Relaxed structures from a DFT study of O at the asymmetric 35.4° grain boundary (1 -4 1)/(-11 -4 5) (Σ27) in L12 Al3Sc

They can include metastable forms and reference structures, such as a clean host or a free molecule. Learned potentials proposed many of the starting structures, and made any amorphous part.

A form of the boundary (Al291O8Sc97), relaxed in r2SCAN:
396
Lattice="13.5538 0 -0.0089 -6.1608 15.6828 -0.0101 1.089 -3.9557 32.3401" pbc="T T T"
Sc 6.777 0 0
Al 7.991 2.612 -0.003
Sc 9.228 5.223 0.009
Al -3.08 7.841 0
Al -0.619 13.042 0
Al -0.621 1.873 0.457
Al 0.615 4.487 0.459
Al 1.851 7.104 0.477
Al 3.089 9.731 0.486
Al 4.32 12.347 0.494
Al 5.544 14.958 0.487
Sc 5.532 3.779 0.946
Al 4.318 1.162 0.952
Al 6.766 6.392 0.953
Sc 8.009 9.004 0.962
Al -4.309 11.626 0.959
Sc -3.058 14.239 0.974
Al 9.232 0.449 1.447
Al 10.463 3.041 1.435
Al -1.854 5.673 1.447
Al -0.619 8.276 1.464
Al 0.628 10.891 1.461
Al 1.859 13.518 1.461
Sc 1.844 2.303 1.893
Al 3.082 4.914 1.947
Sc 4.296 7.549 1.933
Al 5.544 10.163 1.949
Al -5.528 15.393 1.948
Sc 6.779 12.793 1.957
Al 6.774 1.628 2.433
Al 7.965 4.211 2.438
Al 9.232 6.839 2.39
Al -3.063 9.475 2.403
Al -1.819 12.064 2.422
Al -0.598 14.712 2.429
Sc 0.617 6.079 2.848
Sc 11.706 0.858 2.872
Al -0.625 3.458 2.855
Al 1.841 8.698 2.894
Sc 3.091 11.329 2.913
Al 4.313 13.95 2.929
Al 3.096 0.161 3.398
Al 4.326 2.711 3.364
Al 5.559 5.391 3.363
Al 6.741 7.986 3.373
Al 7.998 10.622 3.356
Al -4.282 13.226 3.381
Sc 10.425 4.667 3.81
Sc 1.864 15.142 3.843
Al 9.214 2.053 3.891
Al -1.84 7.287 3.93
Sc -0.603 9.889 3.884
Al 0.66 12.533 3.899
Al 1.806 3.868 4.269
Al 0.617 1.325 4.366
Al 3.024 6.558 4.371
Al 4.306 9.105 4.375
Al 5.498 11.742 4.362
Al 6.763 14.389 4.352
Sc 9.212 8.484 4.718
Al 7.954 5.866 4.817
Sc -1.795 13.684 4.812
Al 5.596 0.62 4.881
Al -3.012 11.052 4.88
Sc 6.728 3.277 5.01
Al -0.71 5.073 5.133
Al 11.688 2.454 5.196
Al 1.874 10.285 5.203
Al 10.46 -0.091 5.341
Al 0.693 7.685 5.296
Al 4.157 4.394 5.428
Al 3.096 13.004 5.387
Al 6.733 9.567 5.743
Sc 7.983 12.231 5.716
Al -4.238 14.815 5.781
Sc 3.097 1.761 5.866
Sc 5.52 6.928 5.89
Al 10.286 6.238 6.184
Al -0.482 11.576 6.227
Al 8.038 1.082 6.293
Al 9.296 3.66 6.292
Al 0.701 14.203 6.376
Sc 13.026 0.181 6.802
O -0.252 4.717 6.825
Al 3.052 7.973 6.785
Al 5.485 13.244 6.758
Sc 1.9 5.211 6.919
Sc 4.171 10.611 6.857
Sc -1.549 8.749 7.007
Al 9.263 10.156 7.058
Al 4.443 -0.56 7.238
O -1.965 6.848 7.201
Al 8.172 7.636 7.219
Al -0.085 2.974 7.287
Al -3.022 12.71 7.43
Al 10.723 1.812 7.633
Al 7.256 5.197 7.559
Al 1.251 9.836 7.656
Al 4.813 3.923 7.857
Al 2.02 12.429 7.905
Sc 9.466 -0.721 8.063
Al 6.704 10.837 8.101
O 5.257 14.187 8.335
Al 2.256 2.605 8.378
Al 7.957 13.239 8.369
O 0.268 -0.65 8.56
Sc -1.145 5.677 8.551
Al 1.17 7.342 8.616
Sc 7.451 2.666 8.753
Al -0.465 12.017 8.807
Al 9.936 4.133 8.868
Al 6.016 7.681 8.9
Al 4.825 1.351 9.003
Sc 2.212 -0.156 9.132
Al 3.701 6.212 9.149
Al -2.632 10.503 9.099
Al 8.53 9.175 9.361
Sc 4.799 12.564 9.576
Al 1.217 4.651 9.717
Sc 12.31 -0.122 9.848
Al -1.262 2.954 9.801
Al 2.513 10.752 9.832
Al 7.22 0.096 9.932
Al -1.332 14.331 10.037
Al 9.814 1.526 10.05
Sc 8.554 6.417 10.138
Al -2.553 7.961 10.143
Sc -0.114 9.406 10.067
Al 6.118 4.946 10.214
Al -3.714 12.794 10.294
Al 4.95 9.781 10.466
Sc 3.657 3.513 10.59
Al 7.372 11.469 10.57
Al 1.094 1.944 10.787
Al 2.436 8.26 10.846
Sc 1.16 13.112 11.003
Al 9.74 -1.004 11.099
Al -0.096 6.795 11.089
Al 11.021 5.284 11.158
Al 8.561 3.759 11.288
Al 6.11 2.292 11.41
Al -1.324 11.637 11.386
Al 3.623 0.8 11.591
Sc 4.9 7.131 11.707
Al 7.316 8.638 11.688
Sc -3.796 10.181 11.661
Al 1.103 -0.654 11.823
Al 2.416 5.667 12.008
Al 6.059 13.552 11.984
Al 3.606 11.988 12.135
Sc -0.073 4.191 12.218
Al 11.049 2.583 12.28
Al 1.157 10.482 12.341
Al 6.073 -0.37 12.527
Sc 8.498 1.165 12.534
Al -1.336 8.973 12.54
Al 7.317 5.97 12.728
Al 9.76 7.468 12.651
Sc -2.55 13.838 12.756
Al 4.87 4.502 12.929
Al -5.019 12.373 12.982
Al 2.384 2.97 13.117
Sc 6.075 10.845 13.085
Al 3.629 9.326 13.222
Al -0.11 1.477 13.259
Al 11.026 0.003 13.384
Sc 1.153 7.817 13.463
Al 8.53 -1.519 13.557
Al -1.328 6.327 13.631
Sc 9.772 4.806 13.735
Al -0.069 12.69 13.719
Al 7.307 3.331 13.895
Sc 4.853 1.825 14.034
Al -2.545 11.194 13.961
Al 8.52 9.669 14.11
Al 2.372 0.341 14.208
Al 6.062 8.164 14.206
Sc 13.477 -1.175 14.428
Al 3.631 6.684 14.392
Al 4.837 13.026 14.537
Al 1.171 5.173 14.591
Al -1.304 3.676 14.729
Sc 2.387 11.517 14.72
Al 9.771 2.159 14.872
Al -0.073 10.016 14.902
Al 7.297 0.65 15.037
Sc -2.552 8.518 15.074
Al 4.851 -0.827 15.182
Al 8.536 7.001 15.183
Sc 6.083 5.509 15.341
Al -3.767 13.365 15.372
Al 3.628 4.01 15.529
Al 7.295 11.846 15.529
Sc 1.17 2.52 15.703
Al 4.833 10.344 15.679
Al 12.247 0.996 15.832
Al 2.4 8.849 15.854
Sc 9.765 -0.503 16.002
Al -0.079 7.35 16.029
Al 11.007 5.849 16.16
Al 1.15 13.69 16.158
Al 8.54 4.348 16.308
Sc -1.304 12.201 16.335
Al 6.061 2.848 16.483
Al -3.786 10.702 16.505
Sc 7.291 9.178 16.634
Al 3.628 1.353 16.658
Al 1.166 -0.148 16.808
Al 4.833 7.688 16.808
Al 12.228 -1.667 16.965
Sc 2.378 6.189 16.996
Al -0.075 4.697 17.154
Al 3.61 12.525 17.155
Sc 11.013 3.18 17.263
Al 1.164 11.048 17.3
Al 8.534 1.682 17.435
Al -1.31 9.539 17.465
Sc 6.073 0.181 17.618
Al 9.765 8.022 17.608
Al 7.289 6.525 17.746
Al 3.624 -1.329 17.801
Al 4.83 5.014 17.945
Sc -5.016 12.873 17.91
Al 2.399 3.534 18.131
Al 6.088 11.357 18.129
Al -0.059 2.029 18.227
Sc 3.608 9.873 18.303
Al 11.005 0.504 18.377
Al 1.154 8.367 18.442
Al 8.529 -0.993 18.618
Sc -1.311 6.892 18.603
Al 9.789 5.371 18.706
Al -0.069 13.217 18.78
Sc 7.308 3.88 18.874
Al -2.565 11.695 18.953
Al 4.832 2.372 19.115
Al 8.571 10.221 19.078
Al 6.077 8.728 19.22
Sc 2.386 0.853 19.252
Al 13.48 -0.675 19.356
Al 3.591 7.196 19.408
Sc 11.011 -2.14 19.581
Al 1.144 5.728 19.609
Al -1.299 4.23 19.687
Al 9.797 2.725 19.797
Sc -0.037 10.533 19.804
Al 2.388 12.068 19.81
Al 7.303 1.216 19.997
Sc 8.534 7.506 20.119
Al -2.588 9.115 20.057
Al 4.854 -0.29 20.202
Al 6.045 6.031 20.329
Al 2.402 -1.854 20.353
Al 7.358 12.352 20.514
Al 1.145 3.06 20.649
Sc 3.561 4.567 20.63
Sc 12.257 1.517 20.676
Al 4.838 10.898 20.746
Al 2.351 9.406 20.928
Al 9.784 0.06 20.951
Al -0.1 7.939 21.049
Al 8.557 4.902 21.248
Al -2.56 6.414 21.179
Al -1.279 12.702 21.238
Sc 7.301 -1.414 21.335
Al 6.024 3.438 21.491
Al 7.367 9.754 21.55
Sc 4.804 8.185 21.747
Al 1.089 0.229 21.767
Al 3.511 1.916 21.872
Al 12.174 -1.096 22.043
Al 2.343 6.751 22.123
Al 11.014 3.737 22.194
Sc -0.093 5.281 22.199
Al 9.792 -2.634 22.301
Sc 8.574 2.292 22.27
Al -1.353 10.172 22.287
Al 1.241 11.602 22.405
Al 5.948 0.946 22.505
Al 9.723 8.743 22.536
Sc -3.849 11.82 22.489
Al 7.244 7.046 22.62
Sc 3.662 -0.866 22.761
Al -0.069 2.523 22.977
Al 11.093 1.195 23.238
Al 4.76 5.486 23.188
Sc 6.248 11.854 23.205
Al 3.636 10.347 23.334
Al 2.445 4.017 23.437
Al 8.926 -0.319 23.53
Al -1.475 7.565 23.469
Sc 1.01 9.032 23.584
Al 7.291 4.356 23.722
Sc 9.606 6.021 23.786
O 8.193 12.348 23.777
O 3.203 -2.49 24.002
Al 0.504 -1.541 23.969
Al 6.204 9.093 23.96
Al 1.757 0.861 24.237
Sc -1.005 12.419 24.274
Al 6.441 -0.731 24.433
Al 3.648 7.775 24.48
Al 7.209 1.862 24.681
Al -2.263 9.886 24.705
Al 1.205 6.501 24.778
Al 11.483 -1.012 24.907
Al 0.289 4.062 25.118
O 10.426 4.849 25.136
Al 8.546 8.723 25.05
Al 4.018 12.258 25.099
Al -0.802 1.542 25.279
Sc 10.009 2.948 25.33
Sc 6.56 6.487 25.419
Sc 4.29 1.087 25.48
O 8.712 6.981 25.512
Sc -4.565 11.517 25.536
Al 2.976 -1.546 25.579
Al 5.409 3.725 25.552
Al 7.759 -2.505 25.962
Al -0.835 8.038 26.045
Al 0.423 10.616 26.044
Al 8.943 0.122 26.11
Al -1.825 5.46 26.153
Sc 2.94 4.77 26.447
Sc 5.364 9.937 26.472
Al 12.698 -3.117 26.557
Sc 0.478 -0.533 26.621
Al 1.727 2.131 26.594
Al 5.364 -1.306 26.95
Al 4.304 7.304 26.909
Al 7.768 4.013 27.041
Al -1.999 11.788 26.996
Al 6.587 1.413 27.135
Al -3.227 9.243 27.141
Al 9.17 6.625 27.204
Sc 1.732 8.421 27.327
Sc 10.256 -1.986 27.525
Al 11.473 0.646 27.457
Al 0.507 5.832 27.52
Al 2.865 11.078 27.457
Sc -0.751 3.214 27.619
Al 1.698 -2.691 27.985
Al 2.962 -0.044 27.975
Al 4.155 2.593 27.962
Al 5.437 5.14 27.967
Al 7.844 10.373 27.971
Al 6.655 7.83 28.068
Al 7.801 -0.835 28.438
Al 10.301 4.411 28.407
Al -0.753 9.645 28.446
Sc 6.597 -3.444 28.495
Sc 9.064 1.809 28.453
Sc -1.964 7.031 28.527
Al 5.365 11.537 28.939
Al 12.742 -1.528 28.956
Al 0.463 1.076 28.981
Al 1.72 3.712 28.964
Al 2.902 6.307 28.974
Al 4.135 8.987 28.973
Al 4.148 -2.252 29.408
Sc 5.37 0.368 29.425
Al 6.62 3 29.443
Sc 7.844 5.619 29.489
Al 9.086 8.24 29.482
Sc -3.245 10.84 29.466
Al 9.059 -3.014 29.908
Al 10.28 -0.367 29.915
Al 11.523 2.223 29.934
Al -0.771 4.859 29.947
Al 0.496 7.487 29.899
Al 1.687 10.07 29.904
Al 13.989 -3.695 30.389
Sc 1.682 -1.095 30.381
Al 2.917 1.535 30.389
Sc 4.165 4.149 30.405
Al 5.379 6.784 30.39
Sc 6.617 9.395 30.444
Al 6.601 -1.82 30.877
Al 7.833 0.807 30.876
Al 9.08 3.422 30.873
Al 10.315 6.025 30.89
Al -2.002 8.657 30.902
Al -0.772 11.249 30.89
Sc 11.518 -2.541 31.363
Al 12.769 0.072 31.379
Sc 0.451 2.694 31.375
Al 1.695 5.305 31.384
Sc 2.929 7.919 31.392
Al 4.142 10.536 31.385
Al 4.141 -0.649 31.843
Al 2.917 -3.26 31.85
Al 5.372 1.966 31.851
Al 6.61 4.594 31.86
Al 7.845 7.21 31.879
Al 9.082 9.824 31.88
Sc -0.767 6.475 32.328

A form of the boundary (Al291O8Sc97), relaxed in r2SCAN:
396
Lattice="13.5538 0 -0.0014 -6.1608 15.6828 0.0009 0.9358 -3.992 32.2692" pbc="T T T"
Sc 6.777 0 0
Al -3.08 7.841 0
Sc -1.836 10.453 0.009
Al -0.607 13.068 0.005
Al -0.619 1.88 0.464
Al 0.619 4.481 0.453
Al 1.85 7.104 0.476
Al 3.082 9.734 0.49
Al 4.319 12.353 0.497
Al 5.55 14.965 0.487
Al 4.315 1.154 0.947
Sc 5.534 3.77 0.935
Al 6.761 6.39 0.941
Sc 8.011 8.999 0.963
Al -4.313 11.623 0.962
Sc -3.065 14.232 0.969
Al 9.24 0.458 1.445
Al 10.464 3.056 1.443
Al -1.852 5.659 1.434
Al -0.615 8.262 1.501
Al 0.631 10.888 1.461
Al 1.866 13.525 1.461
Sc 1.845 2.307 1.904
Al 3.087 4.901 1.936
Sc 4.284 7.547 1.928
Al 5.535 10.167 1.945
Al -5.529 15.396 1.948
Sc 6.779 12.8 1.958
Al 6.777 1.626 2.422
Al 7.974 4.211 2.428
Al 9.208 6.826 2.386
Al -3.057 9.45 2.442
Al -1.834 12.067 2.416
Al -0.598 14.711 2.425
Sc 0.636 6.031 2.835
Sc 11.707 0.871 2.883
Al -0.63 3.469 2.867
Al 1.829 8.681 2.926
Sc 3.082 11.333 2.911
Al 4.318 13.958 2.93
Al 4.329 2.691 3.345
Al 5.555 5.384 3.34
Al 3.099 0.149 3.386
Al 6.717 7.986 3.361
Al 7.98 10.626 3.355
Al -4.29 13.227 3.377
Sc 10.444 4.701 3.838
Sc 1.879 15.155 3.832
Al 9.222 2.071 3.884
Al -1.834 7.254 3.932
Sc -0.599 9.916 3.916
Al 0.668 12.56 3.889
Al 0.632 1.299 4.349
Al 1.777 3.841 4.323
Al 3.055 6.531 4.343
Al 4.29 9.115 4.373
Al 5.488 11.758 4.361
Al 6.76 14.407 4.367
Sc 9.131 8.465 4.716
Al 7.926 5.851 4.793
Sc -1.804 13.673 4.802
Al 5.599 0.602 4.854
Al -3.051 11.049 4.875
Sc 6.716 3.256 4.974
Al 11.713 2.504 5.224
O -0.887 8.242 5.225
Al 1.893 10.306 5.212
Al -0.589 5.015 5.284
Al 10.48 -0.073 5.354
Al 4.17 4.367 5.396
Al 0.761 7.511 5.424
Al 3.097 13.016 5.383
Al 6.696 9.576 5.73
Sc 7.961 12.241 5.712
Al -4.24 14.809 5.782
Sc 3.125 1.73 5.853
Sc 5.499 6.926 5.863
Al -0.452 11.615 6.238
Al 8.025 1.079 6.273
Al 9.246 3.62 6.267
Al 10.184 6.173 6.285
Al 0.701 14.213 6.345
Sc 13.075 0.276 6.811
Al 3.072 7.987 6.828
Al 5.476 13.287 6.758
Sc 1.979 5.219 6.869
Sc 4.169 10.628 6.863
Sc -1.632 8.825 7.037
Al 9.222 10.157 7.045
Al -0.068 3.174 7.107
Al 4.443 -0.591 7.232
Al 8.082 7.646 7.218
O -2.144 6.95 7.281
Al -3.063 12.708 7.427
Al 7.219 5.184 7.525
Al 10.668 1.795 7.596
Al 1.232 9.829 7.641
Al 4.767 3.915 7.831
Al 1.966 12.417 7.877
Sc 9.416 -0.743 8.039
Al 6.678 10.861 8.086
Al 2.162 2.554 8.314
Al 7.912 13.247 8.366
O 5.195 14.171 8.359
Sc -1.273 5.738 8.55
Al 1.081 7.314 8.526
O 0.207 -0.647 8.557
Sc 7.387 2.654 8.721
Al 9.866 4.139 8.817
Al -0.505 12 8.813
Al 5.927 7.68 8.87
Al 4.762 1.345 8.969
Sc 2.176 -0.175 9.103
Al 3.622 6.206 9.146
Al -2.7 10.533 9.12
Al 8.469 9.176 9.345
Al 1.123 4.662 9.599
Sc 4.741 12.551 9.572
Al -1.319 2.958 9.672
Sc 12.239 -0.126 9.844
Al 2.449 10.755 9.824
Al 7.153 0.083 9.896
Al 9.737 1.516 10.005
Sc -0.171 9.397 10.046
Al -1.389 14.316 10.023
Sc 8.481 6.421 10.114
Al 6.048 4.941 10.18
Al -2.614 7.967 10.152
Al -3.777 12.795 10.292
Al 4.888 9.774 10.438
Sc 3.566 3.513 10.522
Al 7.313 11.465 10.559
Al 1.021 1.942 10.726
Al 2.37 8.253 10.802
Al -0.156 6.793 11.043
Sc 1.1 13.108 10.997
Al 9.671 -1.01 11.078
Al 10.944 5.287 11.124
Al 8.488 3.758 11.249
Al 6.033 2.289 11.37
Al -1.385 11.633 11.377
Al 3.557 0.802 11.554
Sc 4.834 7.128 11.674
Al 7.25 8.635 11.672
Sc -3.861 10.175 11.655
Al 1.042 -0.658 11.79
Al 2.343 5.664 11.952
Al 5.994 13.545 11.967
Sc -0.143 4.188 12.136
Al 3.541 11.984 12.121
Al 10.986 2.578 12.211
Al 1.091 10.476 12.322
Al 6.005 -0.37 12.498
Sc 8.427 1.164 12.495
Al -1.4 8.968 12.521
Al 9.691 7.462 12.631
Al 7.247 5.966 12.699
Sc -2.615 13.839 12.732
Al 4.795 4.497 12.882
Al -5.082 12.368 12.963
Al 2.311 2.973 13.061
Sc 6.009 10.839 13.063
Al -0.179 1.478 13.208
Al 3.561 9.32 13.186
Al 10.958 0.004 13.349
Sc 1.086 7.812 13.426
Al 8.463 -1.521 13.529
Al -1.395 6.32 13.591
Sc 9.703 4.8 13.697
Al -0.134 12.688 13.7
Al 7.235 3.329 13.857
Al -2.611 11.19 13.943
Sc 4.782 1.824 13.997
Al 8.452 9.664 14.092
Al 2.302 0.344 14.168
Al 5.992 8.159 14.179
Sc 13.411 -1.175 14.392
Al 3.561 6.677 14.353
Al 1.102 5.17 14.541
Al 4.773 13.021 14.51
Al -1.371 3.673 14.676
Sc 2.322 11.511 14.694
Al 9.706 2.156 14.828
Al -0.137 10.009 14.879
Al 7.227 0.651 14.999
Al 4.783 -0.828 15.149
Sc -2.62 8.513 15.054
Al 8.468 6.994 15.159
Sc 6.012 5.506 15.309
Al -3.835 13.363 15.344
Al 3.558 4.01 15.487
Al 7.229 11.841 15.502
Sc 1.101 2.52 15.656
Al 4.768 10.337 15.653
Al 12.178 0.996 15.786
Al 2.333 8.842 15.821
Sc 9.697 -0.505 15.963
Al -0.146 7.344 15.994
Al 7.243 -1.996 16.135
Al 10.94 5.846 16.133
Al 8.471 4.348 16.275
Sc -1.371 12.197 16.307
Al 5.993 2.85 16.448
Al -3.853 10.695 16.484
Al 3.558 1.355 16.617
Sc 7.225 9.172 16.614
Al 1.096 -0.15 16.767
Al 4.768 7.681 16.782
Al 12.16 -1.672 16.925
Sc 2.314 6.185 16.96
Al -0.143 4.697 17.11
Al 3.542 12.519 17.121
Sc 10.946 3.179 17.215
Al 1.098 11.041 17.27
Al 8.463 1.683 17.391
Al -1.38 9.535 17.442
Sc 6.004 0.18 17.575
Al 9.696 8.019 17.594
Al 7.223 6.522 17.728
Al 3.553 -1.33 17.76
Al 4.764 5.015 17.916
Sc -5.086 12.866 17.878
Al 2.333 3.533 18.09
Al 6.024 11.348 18.101
Al -0.126 2.028 18.178
Al 10.936 0.502 18.326
Sc 3.544 9.868 18.273
Al 1.09 8.362 18.412
Al 8.459 -0.997 18.57
Sc -1.378 6.892 18.573
Al 9.721 5.371 18.678
Al -0.138 13.212 18.74
Sc 7.239 3.879 18.844
Al -2.633 11.687 18.92
Al 4.764 2.372 19.083
Al 8.505 10.213 19.062
Sc 2.316 0.853 19.206
Al 6.014 8.719 19.209
Al 13.408 -0.677 19.307
Al 3.53 7.194 19.387
Sc 10.94 -2.148 19.537
Al -1.366 4.229 19.638
Al 1.079 5.726 19.57
Al 9.725 2.723 19.748
Sc -0.102 10.527 19.774
Al 2.32 12.061 19.771
Al 7.234 1.215 19.948
Al 4.784 -0.292 20.149
Sc 8.469 7.503 20.134
Al -2.66 9.113 20.058
Al 2.332 -1.854 20.302
Al 5.983 6.028 20.317
Al 7.283 12.35 20.479
Sc 12.187 1.516 20.615
Al 1.075 3.056 20.597
Sc 3.491 4.563 20.596
Al 4.769 10.889 20.716
Al 9.71 0.058 20.892
Al 2.292 9.402 20.899
Al -0.162 7.933 21.02
Al -2.618 6.405 21.145
Al 8.481 4.899 21.226
Al -1.346 12.701 21.191
Sc 7.226 -1.417 21.272
Al 5.955 3.439 21.467
Al 7.304 9.749 21.544
Al 1.012 0.227 21.711
Sc 4.759 8.179 21.747
Al 3.437 1.917 21.832
Al 12.103 -1.104 21.978
Al 10.94 3.724 22.118
Al 2.277 6.751 22.09
Al 9.714 -2.625 22.246
Sc 8.496 2.294 22.223
Sc -0.155 5.271 22.156
Al -1.411 10.176 22.264
Al 5.876 0.936 22.446
Al 1.172 11.608 22.374
Sc -3.914 11.817 22.425
Al 9.645 8.733 22.598
Sc 3.584 -0.86 22.698
Al 7.202 7.029 22.67
Al -0.143 2.516 22.924
Al 11.025 1.158 23.15
Al 4.704 5.486 23.123
Sc 6.15 11.867 23.167
Al 3.564 10.346 23.3
Al 2.398 4.011 23.4
Al 8.83 -0.309 23.457
Al -1.541 7.552 23.453
Sc 0.939 9.037 23.549
Al 7.244 4.378 23.743
Sc 9.598 5.954 23.72
O 8.118 12.338 23.712
O 3.131 -2.479 23.91
Al 0.414 -1.555 23.903
Al 6.163 9.138 23.956
Al 1.648 0.83 24.183
Sc -1.091 12.435 24.231
Al 6.36 -0.725 24.393
Al 3.559 7.777 24.438
Al 7.094 1.863 24.628
Al 1.106 6.508 24.745
Al -2.342 9.897 24.674
Al 11.388 -1.017 24.842
O 10.469 4.742 24.988
Al 3.882 12.282 25.038
Al 0.243 4.046 25.052
Al -0.897 1.534 25.225
Sc 9.957 2.867 25.233
Al 8.393 8.517 25.162
Sc 4.157 1.063 25.407
Al 5.254 3.704 25.441
Sc 6.346 6.472 25.4
Al 2.849 -1.596 25.512
Sc -4.749 11.416 25.458
Al 7.624 -2.522 25.925
Al 8.777 0.076 26.031
Al -1.859 5.519 25.984
Al -0.921 8.071 26.003
Al 0.3 10.613 25.997
Sc 2.827 4.765 26.406
Sc 5.2 9.961 26.417
Al 12.566 -3.117 26.487
Al 1.629 2.115 26.54
Sc 0.365 -0.549 26.557
Al 7.564 4.18 26.845
Al 5.228 -1.325 26.886
Al 4.156 7.324 26.874
Al -2.154 11.765 26.916
O 9.213 3.449 27.045
Al 8.914 6.677 26.986
Al -3.388 9.187 27.046
Al 6.432 1.385 27.057
Sc 1.609 8.435 27.296
Al 11.377 0.642 27.394
Al 2.727 11.09 27.416
Sc 10.129 -1.982 27.468
Al 0.399 5.84 27.476
Sc -0.806 3.226 27.553
Al 1.566 -2.715 27.902
Al 2.837 -0.067 27.909
Al 4.035 2.577 27.896
Al 5.27 5.16 27.926
Al 6.548 7.851 27.946
Al 7.694 10.392 27.92
Al 10.16 4.437 28.338
Sc 6.446 -3.463 28.438
Al 7.657 -0.869 28.381
Sc 8.925 1.776 28.353
Sc -2.119 6.99 28.431
Al -0.896 9.62 28.385
Al 12.615 -1.535 28.893
Al 0.345 1.065 28.914
Al 1.608 3.705 28.908
Al 2.77 6.308 28.929
Al 3.997 9 28.925
Al 5.227 11.542 28.883
Al 4.007 -2.266 29.34
Al 6.497 3.01 29.344
Sc 5.243 0.359 29.359
Sc 7.69 5.66 29.435
Al 8.955 8.223 29.402
Sc -3.381 10.82 29.387
Al 8.923 -3.02 29.845
Al 11.382 2.241 29.827
Al 0.351 7.48 29.841
Al 1.549 10.066 29.848
Al 10.159 -0.375 29.853
Al -0.883 4.865 29.884
Al 13.854 -3.705 30.321
Sc 1.546 -1.109 30.312
Al 2.791 1.524 30.325
Sc 4.041 4.145 30.341
Al 5.239 6.79 30.333
Sc 6.48 9.385 30.366
Al 6.459 -1.833 30.808
Al 7.695 0.803 30.809
Al 8.941 3.429 30.768
Al 10.177 6.032 30.836
Al -2.138 8.636 30.827
Al -0.915 11.233 30.825
Sc 11.391 -2.541 31.3
Al 12.638 0.068 31.307
Sc 0.315 2.692 31.306
Al 1.564 5.301 31.328
Sc 2.791 7.921 31.334
Al 4.01 10.538 31.322
Al 2.776 -3.274 31.782
Al 4.006 -0.662 31.772
Al 5.243 1.958 31.78
Al 6.475 4.587 31.794
Al 7.707 7.211 31.817
Al 8.944 9.811 31.805
Al 8.932 -1.377 32.264
Sc 10.161 1.238 32.26
